Relaxed structures from a DFT study of CH3C(CH3)CHC(CH3)CH3 adsorbed on Ru(10-15)

They can include metastable forms and reference structures, such as a clean host or a free molecule. Learned potentials proposed many of the starting structures, and made any amorphous part.

A slab (C7H13Ru80), relaxed in rev-vdW-DF2 with the first 40 atoms held:
100
Lattice="12.5651 0 0 -1.1695 10.7792 0 0 0 25" pbc="T T F"
Ru 6.883 0.747 6
Ru 6.591 3.442 6
Ru 6.299 6.136 6
Ru 6.006 8.831 6
Ru 0.308 0.034 6.134
Ru 0.016 2.728 6.134
Ru -0.276 5.423 6.134
Ru -0.569 8.118 6.134
Ru 4.544 1.856 6.803
Ru 4.252 4.551 6.803
Ru 3.96 7.246 6.803
Ru 3.667 9.941 6.803
Ru 10.535 1.143 6.937
Ru 10.242 3.838 6.937
Ru 9.95 6.533 6.937
Ru 9.657 9.227 6.937
Ru 2.498 0.271 7.607
Ru 2.205 2.966 7.607
Ru 1.913 5.661 7.607
Ru 1.621 8.355 7.607
Ru 8.196 2.252 7.741
Ru 7.903 4.947 7.741
Ru 7.611 7.642 7.741
Ru 7.318 10.337 7.741
Ru 0.159 1.381 8.411
Ru -0.134 4.075 8.411
Ru -0.426 6.77 8.411
Ru -0.718 9.465 8.411
Ru 6.149 0.667 8.544
Ru 5.857 3.362 8.544
Ru 5.564 6.057 8.544
Ru 5.272 8.752 8.544
Ru 10.385 2.49 9.214
Ru 10.092 5.185 9.214
Ru 9.8 7.88 9.214
Ru 9.508 10.574 9.214
Ru 3.81 1.777 9.348
Ru 3.518 4.471 9.348
Ru 3.225 7.166 9.348
Ru 2.933 9.861 9.348
Ru 8.349 0.904 10.008
Ru 8.052 3.6 10.002
Ru 7.764 6.297 10.008
Ru 7.474 8.991 10.011
Ru 1.767 0.195 10.118
Ru 1.472 2.884 10.111
Ru 1.18 5.582 10.111
Ru 0.89 8.272 10.117
Ru 6.002 2.017 10.794
Ru 5.711 4.71 10.792
Ru 5.417 7.403 10.793
Ru 5.125 10.101 10.794
Ru 11.971 1.3 10.949
Ru 11.677 3.994 10.943
Ru 11.387 6.688 10.947
Ru 11.093 9.383 10.947
Ru 3.925 0.425 11.647
Ru 3.636 3.118 11.643
Ru 3.343 5.818 11.644
Ru 3.048 8.512 11.646
Ru 9.65 2.411 11.711
Ru 9.357 5.104 11.71
Ru 9.046 7.793 11.743
Ru 8.752 10.498 11.744
Ru 1.585 1.543 12.326
Ru 1.298 4.229 12.315
Ru 1.002 6.916 12.326
Ru 0.707 9.618 12.322
Ru 7.547 0.817 12.469
Ru 7.252 3.514 12.468
Ru 6.961 6.214 12.469
Ru 6.673 8.905 12.471
Ru 11.301 8.062 13.097
Ru 11.012 10.719 13.097
Ru 5.327 1.942 13.23
Ru 11.94 2.646 13.155
Ru 5.034 4.637 13.226
Ru 11.64 5.366 13.153
Ru 4.739 7.331 13.231
Ru 4.446 10.026 13.232
H 9.225 2.695 14.809
H 8.987 4.689 14.789
C 11.386 2.622 15.222
C 11.808 4.019 15.192
C 11.066 5.274 15.213
H 9.84 1.124 15.324
H 9.209 6.364 15.294
C 9.948 2.209 15.476
H 0.299 4.147 15.459
C 9.569 5.336 15.455
H 12.225 0.644 15.623
H 11.412 7.402 15.578
H 0.851 1.967 15.758
H 0.312 6.394 15.764
C 12.366 1.698 15.937
C 11.79 6.415 15.919
H 9.663 2.435 16.522
H 9.339 5.057 16.502
H 12.182 1.725 17.03
H 11.592 6.372 17.009

A slab (C7H13Ru80), relaxed in rev-vdW-DF2 with the first 40 atoms held:
100
Lattice="12.5651 0 0 -1.1695 10.7792 0 0 0 25" pbc="T T F"
Ru 6.883 0.747 6
Ru 6.591 3.442 6
Ru 6.299 6.136 6
Ru 6.006 8.831 6
Ru 0.308 0.034 6.134
Ru 0.016 2.728 6.134
Ru -0.276 5.423 6.134
Ru -0.569 8.118 6.134
Ru 4.544 1.856 6.803
Ru 4.252 4.551 6.803
Ru 3.96 7.246 6.803
Ru 3.667 9.941 6.803
Ru 10.535 1.143 6.937
Ru 10.242 3.838 6.937
Ru 9.95 6.533 6.937
Ru 9.657 9.227 6.937
Ru 2.498 0.271 7.607
Ru 2.205 2.966 7.607
Ru 1.913 5.661 7.607
Ru 1.621 8.355 7.607
Ru 8.196 2.252 7.741
Ru 7.903 4.947 7.741
Ru 7.611 7.642 7.741
Ru 7.318 10.337 7.741
Ru 0.159 1.381 8.411
Ru -0.134 4.075 8.411
Ru -0.426 6.77 8.411
Ru -0.718 9.465 8.411
Ru 6.149 0.667 8.544
Ru 5.857 3.362 8.544
Ru 5.564 6.057 8.544
Ru 5.272 8.752 8.544
Ru 10.385 2.49 9.214
Ru 10.092 5.185 9.214
Ru 9.8 7.88 9.214
Ru 9.508 10.574 9.214
Ru 3.81 1.777 9.348
Ru 3.518 4.471 9.348
Ru 3.225 7.166 9.348
Ru 2.933 9.861 9.348
Ru 8.345 0.902 10.004
Ru 8.054 3.601 10.005
Ru 7.761 6.298 10.005
Ru 7.475 8.989 10.01
Ru 1.769 0.193 10.113
Ru 1.471 2.886 10.121
Ru 1.179 5.579 10.119
Ru 0.892 8.273 10.118
Ru 6.004 2.014 10.793
Ru 5.708 4.709 10.793
Ru 5.422 7.405 10.793
Ru 5.128 10.101 10.794
Ru 11.975 1.303 10.931
Ru 11.689 4.011 10.943
Ru 11.095 9.379 10.949
Ru 11.384 6.682 10.963
Ru 3.932 0.425 11.643
Ru 3.633 3.121 11.648
Ru 3.339 5.813 11.649
Ru 3.053 8.513 11.64
Ru 9.626 2.403 11.708
Ru 9.336 5.1 11.713
Ru 9.045 7.79 11.743
Ru 8.747 10.5 11.736
Ru 1.601 1.525 12.317
Ru 1.317 4.217 12.315
Ru 1.02 6.953 12.324
Ru 0.713 9.616 12.317
Ru 7.551 0.82 12.471
Ru 7.251 3.511 12.468
Ru 6.963 6.211 12.468
Ru 6.673 8.904 12.472
Ru 11.871 2.63 13.118
Ru 11.32 8.078 13.089
Ru 11.027 10.729 13.096
Ru 5.323 1.941 13.23
Ru 5.031 4.636 13.23
Ru 11.614 5.321 13.184
Ru 4.733 7.33 13.228
Ru 4.449 10.025 13.231
H -0.006 6.028 14.653
H 8.682 4.5 14.881
H -0.003 0.146 15.114
H 10.039 2.644 15.07
C 11.005 3.169 15.089
C 10.839 4.621 15.111
H 9.282 6.145 15.175
H 10.787 0.585 15.338
C 12.144 2.311 15.27
H 1.329 3.644 15.334
C 9.433 5.087 15.433
C 11.927 5.549 15.543
C 11.82 0.867 15.592
H 1.671 1.933 15.578
C 0.938 2.727 15.795
H 11.528 6.438 16.05
H 0.169 5.095 16.127
H 9.237 4.959 16.515
H 11.975 0.64 16.667
H 0.91 2.861 16.895

A slab (C7H13Ru80), relaxed in rev-vdW-DF2 with the first 40 atoms held:
100
Lattice="12.5651 0 0 -1.1695 10.7792 0 0 0 25" pbc="T T F"
Ru 6.883 0.747 6
Ru 6.591 3.442 6
Ru 6.299 6.136 6
Ru 6.006 8.831 6
Ru 0.308 0.034 6.134
Ru 0.016 2.728 6.134
Ru -0.276 5.423 6.134
Ru -0.569 8.118 6.134
Ru 4.544 1.856 6.803
Ru 4.252 4.551 6.803
Ru 3.96 7.246 6.803
Ru 3.667 9.941 6.803
Ru 10.535 1.143 6.937
Ru 10.242 3.838 6.937
Ru 9.95 6.533 6.937
Ru 9.657 9.227 6.937
Ru 2.498 0.271 7.607
Ru 2.205 2.966 7.607
Ru 1.913 5.661 7.607
Ru 1.621 8.355 7.607
Ru 8.196 2.252 7.741
Ru 7.903 4.947 7.741
Ru 7.611 7.642 7.741
Ru 7.318 10.337 7.741
Ru 0.159 1.381 8.411
Ru -0.134 4.075 8.411
Ru -0.426 6.77 8.411
Ru -0.718 9.465 8.411
Ru 6.149 0.667 8.544
Ru 5.857 3.362 8.544
Ru 5.564 6.057 8.544
Ru 5.272 8.752 8.544
Ru 10.385 2.49 9.214
Ru 10.092 5.185 9.214
Ru 9.8 7.88 9.214
Ru 9.508 10.574 9.214
Ru 3.81 1.777 9.348
Ru 3.518 4.471 9.348
Ru 3.225 7.166 9.348
Ru 2.933 9.861 9.348
Ru 8.348 0.904 10.009
Ru 8.052 3.601 10.007
Ru 7.764 6.297 10.01
Ru 7.473 8.99 10.01
Ru 1.768 0.192 10.117
Ru 1.473 2.886 10.113
Ru 1.182 5.58 10.116
Ru 0.888 8.275 10.117
Ru 6.003 2.017 10.797
Ru 5.711 4.71 10.796
Ru 5.419 7.404 10.795
Ru 5.127 10.101 10.795
Ru 11.972 1.3 10.938
Ru 11.674 3.999 10.904
Ru 11.093 9.385 10.948
Ru 11.384 6.684 10.95
Ru 3.928 0.425 11.647
Ru 3.633 3.122 11.649
Ru 3.339 5.814 11.649
Ru 3.049 8.512 11.646
Ru 9.646 2.417 11.71
Ru 9.357 5.101 11.713
Ru 9.049 7.796 11.739
Ru 8.752 10.496 11.741
Ru 1.592 1.531 12.32
Ru 1.278 4.23 12.319
Ru 0.998 6.922 12.325
Ru 0.7 9.619 12.324
Ru 7.552 0.819 12.472
Ru 7.256 3.515 12.473
Ru 6.965 6.212 12.472
Ru 6.676 8.906 12.471
Ru 11.901 2.652 13.131
Ru 11.304 8.059 13.101
Ru 11.011 10.726 13.1
Ru 5.327 1.941 13.232
Ru 5.034 4.638 13.23
Ru 11.629 5.352 13.151
Ru 4.739 7.33 13.23
Ru 4.448 10.026 13.231
H 10.053 3.594 14.971
C 11.122 3.824 15.072
H 9.223 5.695 15.11
H 11.709 0.463 15.349
H 10.154 1.363 15.294
C 11.942 2.642 15.274
C 11.367 5.251 15.272
H 1.426 3.423 15.382
H 10.24 7.118 15.442
H 0.979 5.393 15.598
C 11.18 1.392 15.686
H 1.255 1.7 15.735
C 10.118 6.037 15.652
C 0.774 2.683 15.863
C 0.032 5.757 16.012
H 0.061 6.856 15.97
H 9.926 5.94 16.739
H 11.136 1.304 16.79
H 0.738 2.902 16.947
H -0.015 5.463 17.079

A slab (C7H13Ru80), relaxed in rev-vdW-DF2 with the first 40 atoms held:
100
Lattice="12.5651 0 0 -1.1695 10.7792 0 0 0 25" pbc="T T F"
Ru 6.883 0.747 6
Ru 6.591 3.442 6
Ru 6.299 6.136 6
Ru 6.006 8.831 6
Ru 0.308 0.034 6.134
Ru 0.016 2.728 6.134
Ru -0.276 5.423 6.134
Ru -0.569 8.118 6.134
Ru 4.544 1.856 6.803
Ru 4.252 4.551 6.803
Ru 3.96 7.246 6.803
Ru 3.667 9.941 6.803
Ru 10.535 1.143 6.937
Ru 10.242 3.838 6.937
Ru 9.95 6.533 6.937
Ru 9.657 9.227 6.937
Ru 2.498 0.271 7.607
Ru 2.205 2.966 7.607
Ru 1.913 5.661 7.607
Ru 1.621 8.355 7.607
Ru 8.196 2.252 7.741
Ru 7.903 4.947 7.741
Ru 7.611 7.642 7.741
Ru 7.318 10.337 7.741
Ru 0.159 1.381 8.411
Ru -0.134 4.075 8.411
Ru -0.426 6.77 8.411
Ru -0.718 9.465 8.411
Ru 6.149 0.667 8.544
Ru 5.857 3.362 8.544
Ru 5.564 6.057 8.544
Ru 5.272 8.752 8.544
Ru 10.385 2.49 9.214
Ru 10.092 5.185 9.214
Ru 9.8 7.88 9.214
Ru 9.508 10.574 9.214
Ru 3.81 1.777 9.348
Ru 3.518 4.471 9.348
Ru 3.225 7.166 9.348
Ru 2.933 9.861 9.348
Ru 8.349 0.905 10.011
Ru 8.055 3.599 10.008
Ru 7.762 6.297 10.007
Ru 7.472 8.993 10.011
Ru 1.769 0.191 10.121
Ru 1.473 2.888 10.115
Ru 1.177 5.58 10.122
Ru 0.888 8.274 10.115
Ru 6.003 2.016 10.793
Ru 5.71 4.71 10.793
Ru 5.417 7.405 10.793
Ru 5.128 10.101 10.794
Ru 11.683 3.988 10.948
Ru 11.389 6.696 10.947
Ru 11.967 1.298 10.96
Ru 11.09 9.384 10.959
Ru 3.93 0.427 11.639
Ru 3.633 3.121 11.647
Ru 3.337 5.816 11.649
Ru 3.048 8.51 11.647
Ru 9.623 2.411 11.721
Ru 9.329 5.102 11.704
Ru 9.039 7.794 11.72
Ru 8.748 10.492 11.741
Ru 1.595 1.525 12.319
Ru 1.31 4.235 12.313
Ru 1.018 6.923 12.312
Ru 0.715 9.629 12.32
Ru 7.547 0.821 12.473
Ru 7.25 3.515 12.471
Ru 6.958 6.21 12.469
Ru 6.669 8.903 12.473
Ru 11.581 5.348 13.121
Ru 11.05 10.743 13.091
Ru 5.321 1.941 13.231
Ru 11.905 2.656 13.154
Ru 5.029 4.638 13.231
Ru 4.735 7.331 13.231
Ru 11.317 8.044 13.153
Ru 4.442 10.026 13.231
H 9.051 4.064 14.778
H 8.828 6.028 14.766
H -0.16 2.02 14.861
H -0.937 8.783 14.864
C 11.223 3.985 15.12
C 10.924 6.599 15.116
H 9.673 2.48 15.217
C 11.676 5.362 15.239
H 9.073 7.714 15.199
C 9.793 3.558 15.406
C 9.433 6.693 15.394
C 12.233 2.958 15.555
H 0.155 5.482 15.554
C 11.672 7.83 15.557
H 0.67 3.366 15.735
H 0.175 7.66 15.744
H 11.874 2.415 16.447
H 11.193 8.276 16.446
H 9.545 3.751 16.467
H 9.231 6.453 16.455

A slab (C7H13Ru80), relaxed in rev-vdW-DF2 with the first 40 atoms held:
100
Lattice="12.5651 0 0 -1.1695 10.7792 0 0 0 25" pbc="T T F"
Ru 6.883 0.747 6
Ru 6.591 3.442 6
Ru 6.299 6.136 6
Ru 6.006 8.831 6
Ru 0.308 0.034 6.134
Ru 0.016 2.728 6.134
Ru -0.276 5.423 6.134
Ru -0.569 8.118 6.134
Ru 4.544 1.856 6.803
Ru 4.252 4.551 6.803
Ru 3.96 7.246 6.803
Ru 3.667 9.941 6.803
Ru 10.535 1.143 6.937
Ru 10.242 3.838 6.937
Ru 9.95 6.533 6.937
Ru 9.657 9.227 6.937
Ru 2.498 0.271 7.607
Ru 2.205 2.966 7.607
Ru 1.913 5.661 7.607
Ru 1.621 8.355 7.607
Ru 8.196 2.252 7.741
Ru 7.903 4.947 7.741
Ru 7.611 7.642 7.741
Ru 7.318 10.337 7.741
Ru 0.159 1.381 8.411
Ru -0.134 4.075 8.411
Ru -0.426 6.77 8.411
Ru -0.718 9.465 8.411
Ru 6.149 0.667 8.544
Ru 5.857 3.362 8.544
Ru 5.564 6.057 8.544
Ru 5.272 8.752 8.544
Ru 10.385 2.49 9.214
Ru 10.092 5.185 9.214
Ru 9.8 7.88 9.214
Ru 9.508 10.574 9.214
Ru 3.81 1.777 9.348
Ru 3.518 4.471 9.348
Ru 3.225 7.166 9.348
Ru 2.933 9.861 9.348
Ru 8.347 0.906 10.019
Ru 8.057 3.602 10.015
Ru 7.764 6.296 10.009
Ru 7.472 8.99 10.015
Ru 1.76 0.191 10.111
Ru 1.474 2.888 10.113
Ru 1.185 5.581 10.115
Ru 0.891 8.274 10.114
Ru 5.996 2.018 10.772
Ru 5.71 4.709 10.79
Ru 5.417 7.409 10.791
Ru 5.119 10.098 10.769
Ru 11.965 1.299 10.936
Ru 11.677 3.994 10.935
Ru 11.386 6.69 10.935
Ru 11.089 9.383 10.936
Ru 3.905 0.422 11.605
Ru 3.644 3.107 11.641
Ru 3.059 8.528 11.644
Ru 9.621 2.406 11.748
Ru 9.335 5.102 11.749
Ru 3.343 5.816 11.661
Ru 9.039 7.799 11.748
Ru 8.743 10.495 11.746
Ru 1.572 1.535 12.324
Ru 1.288 4.229 12.327
Ru 0.996 6.924 12.328
Ru 0.698 9.616 12.323
Ru 7.541 0.817 12.46
Ru 7.265 3.531 12.465
Ru 6.968 6.212 12.469
Ru 6.679 8.897 12.468
Ru 11.887 2.653 13.08
Ru 11.596 5.348 13.078
Ru 11.304 8.045 13.08
Ru 11.012 10.739 13.082
Ru 5.03 4.651 13.224
Ru 4.744 7.32 13.225
Ru 5.285 1.944 13.279
Ru 4.402 10.024 13.289
H 7.921 1.791 15.201
C 5.246 0.629 15.264
H 6.885 10.573 15.34
H 4.158 0.56 15.394
C 5.737 2.002 15.372
C 4.736 10.105 15.399
H 7.344 3.414 15.591
H 2.803 9.068 15.566
H 3.699 2.772 15.665
H 4.987 4.021 15.709
C 7.16 2.342 15.768
H 4.234 8.022 15.802
H 6.482 8.911 15.781
C 6.162 9.959 15.891
C 4.734 2.972 15.98
C 3.822 9.034 15.982
H 7.324 2.149 16.846
H 6.233 10.22 16.964
H 4.766 2.925 17.087
H 3.74 9.154 17.081
